Relaxed point defects in Zr5C4N (R-3m)

Each is one defect in a periodic cell, named by the atoms that it adds and removes. Nearby atoms may have rearranged, and its site needn't be the most stable one. Unless it was free, the lattice is the bulk crystal's, which may come from another functional.

One interstitial He atom (C12HeN3Zr15), relaxed in r2SCAN with the lattice free:
31
Lattice="-4.9985 -2.8884 0.0011 0 -5.7767 0.0021 0 -1.9306 13.5933" pbc="T T T"
C -3.332 -7.67 1.348
C -4.997 -4.782 1.347
C -1.665 -4.781 1.347
Zr -1.665 -6.718 2.647
Zr -3.321 -3.812 2.645
Zr -0.01 -3.812 2.645
C -4.997 -8.632 4.109
C -3.332 -5.744 4.108
C -1.665 -2.856 4.08
Zr -3.378 -7.639 5.34
Zr -4.951 -4.751 5.339
Zr -1.665 -4.835 5.34
He -1.665 -2.86 6.35
N -4.881 -6.779 6.784
N -1.665 -6.576 6.78
N -3.448 -3.89 6.783
Zr -4.997 -8.639 8.147
Zr -3.332 -5.751 8.146
Zr -1.665 -2.864 8.309
C -3.318 -7.683 9.446
C -1.665 -4.773 9.446
C -0.012 -1.906 9.444
Zr -4.992 -6.717 10.898
Zr -1.665 -6.707 10.897
Zr -3.337 -3.829 10.897
C -4.997 -8.638 12.197
C -3.332 -5.75 12.196
C -1.665 -2.861 12.201
Zr -3.329 -7.677 13.571
Zr -0.001 -7.677 13.571
Zr -1.665 -4.784 13.566
